Relaxed structures from a DFT study of a free-standing 0.21 nm thick (100) film of TiN (Fm-3m); 1 atomic layer

They can include metastable forms, forms that only their symmetry keeps from distorting, and reference structures, such as a clean host or a free molecule. Many lattices were held, and may come from another functional.

A film (1 N and 1 Ti atoms), relaxed in PBEsol:
2
Lattice="2.9943 0 0 0 2.9943 0 0 0 15" pbc="T T F"
Ti 0 0 7.5
N 1.497 1.497 7.5

A film (1 N and 1 Ti atoms, spin-polarized), relaxed in r2SCAN:
2
Lattice="2.9943 0 0 0 2.9943 0 0 0 15" pbc="T T F"
Ti 0 0 7.5
N 1.497 1.497 7.5
